Relaxed surfaces of Pd5B (P21/c)

Miller indices refer to the conventional cell with roughly a = 6.4 Å, b = 8.2 Å, c = 9.0 Å, beta = 134.5°. A slab's termination, or an adsorbate's site, needn't be the most stable one. Unless it was free, the lattice is the bulk crystal's, which may come from another functional.

A (010) slab (4 B and 20 Pd atoms), relaxed in RPBE:
24
Lattice="6.4538 0 0 0.0419 6.527 0 0 0 20.6126" pbc="T T F"
Pd 3.579 4.258 7.149
Pd 2.274 0.348 7.239
Pd 4.834 1.651 7.224
Pd 0.986 2.951 7.224
Pd 6.17 5.573 7.239
B 0.328 1.002 7.272
Pd 5.56 3.59 9.247
B 3.608 4.298 9.172
Pd 1.616 4.914 9.239
Pd 2.915 2.286 9.274
Pd 4.242 6.256 9.257
Pd 0.322 0.989 9.352
Pd 3.581 4.241 11.339
Pd 6.173 5.538 11.26
Pd 2.254 0.271 11.355
Pd 4.879 1.613 11.373
B 2.888 2.229 11.441
Pd 0.936 2.937 11.366
B 6.168 5.525 13.341
Pd 0.326 0.954 13.373
Pd 5.51 3.576 13.389
Pd 1.661 4.876 13.389
Pd 4.222 6.179 13.374
Pd 2.917 2.269 13.464

A (010) slab with CO added as an adsorbate (4 B, 1 C, 1 O and 20 Pd atoms), relaxed in RPBE with the first 12 atoms held:
26
Lattice="6.4538 0 0 0.0419 6.527 0 0 0 20.6126" pbc="T T F"
Pd 3.579 4.258 5.899
Pd 2.274 0.348 5.989
B 0.328 1.002 6.022
Pd 4.834 1.651 5.974
Pd 0.986 2.951 5.974
Pd 6.17 5.573 5.989
B 3.608 4.298 7.922
Pd 2.915 2.286 8.024
Pd 5.56 3.59 7.997
Pd 1.616 4.914 7.989
Pd 4.242 6.256 8.007
Pd 0.322 0.989 8.102
Pd 2.248 0.279 10.088
Pd 4.876 1.602 10.126
Pd 0.929 2.949 10.118
Pd 3.582 4.24 10.074
Pd 6.173 5.536 10.052
B 2.882 2.232 10.182
Pd 0.302 0.935 12.111
Pd 5.527 3.589 12.13
B 6.165 5.523 12.125
Pd 2.91 2.266 12.206
Pd 1.706 4.865 12.217
Pd 4.174 6.189 12.203
C 2.956 5.515 13.687
O 2.964 5.505 14.858

A (010) slab with CO added as an adsorbate (4 B, 1 C, 1 O and 20 Pd atoms), relaxed in RPBE with the first 12 atoms held:
26
Lattice="6.4538 0 0 0.0419 6.527 0 0 0 20.6126" pbc="T T F"
Pd 3.579 4.258 5.899
Pd 2.274 0.348 5.989
B 0.328 1.002 6.022
Pd 4.834 1.651 5.974
Pd 0.986 2.951 5.974
Pd 6.17 5.573 5.989
B 3.608 4.298 7.922
Pd 2.915 2.286 8.024
Pd 5.56 3.59 7.997
Pd 1.616 4.914 7.989
Pd 4.242 6.256 8.007
Pd 0.322 0.989 8.102
Pd 6.175 5.537 10.046
Pd 2.247 0.265 10.108
Pd 4.87 1.604 10.103
Pd 0.941 2.942 10.093
Pd 3.591 4.243 10.097
B 2.885 2.229 10.177
Pd 1.643 4.891 12.127
B 6.165 5.517 12.119
Pd 4.237 6.151 12.116
Pd 0.329 0.999 12.188
Pd 2.915 2.265 12.2
Pd 5.511 3.515 12.21
C 6.157 2.242 13.668
O 6.157 2.243 14.84

A (010) slab with CO added as an adsorbate (4 B, 1 C, 1 O and 20 Pd atoms), relaxed in RPBE with the first 12 atoms held:
26
Lattice="6.4538 0 0 0.0419 6.527 0 0 0 20.6126" pbc="T T F"
Pd 3.579 4.258 5.899
Pd 2.274 0.348 5.989
B 0.328 1.002 6.022
Pd 4.834 1.651 5.974
Pd 0.986 2.951 5.974
Pd 6.17 5.573 5.989
B 3.608 4.298 7.922
Pd 2.915 2.286 8.024
Pd 5.56 3.59 7.997
Pd 1.616 4.914 7.989
Pd 4.242 6.256 8.007
Pd 0.322 0.989 8.102
Pd 6.175 5.534 10.012
Pd 2.253 0.276 10.124
Pd 4.864 1.609 10.138
B 2.888 2.226 10.133
Pd 0.944 2.929 10.131
Pd 3.578 4.234 10.099
Pd 0.303 0.947 12.134
Pd 5.517 3.573 12.142
Pd 1.653 4.882 12.149
B 6.161 5.52 12.091
Pd 4.217 6.159 12.137
Pd 2.906 2.256 12.317
C 2.888 2.268 14.249
O 2.874 2.268 15.402
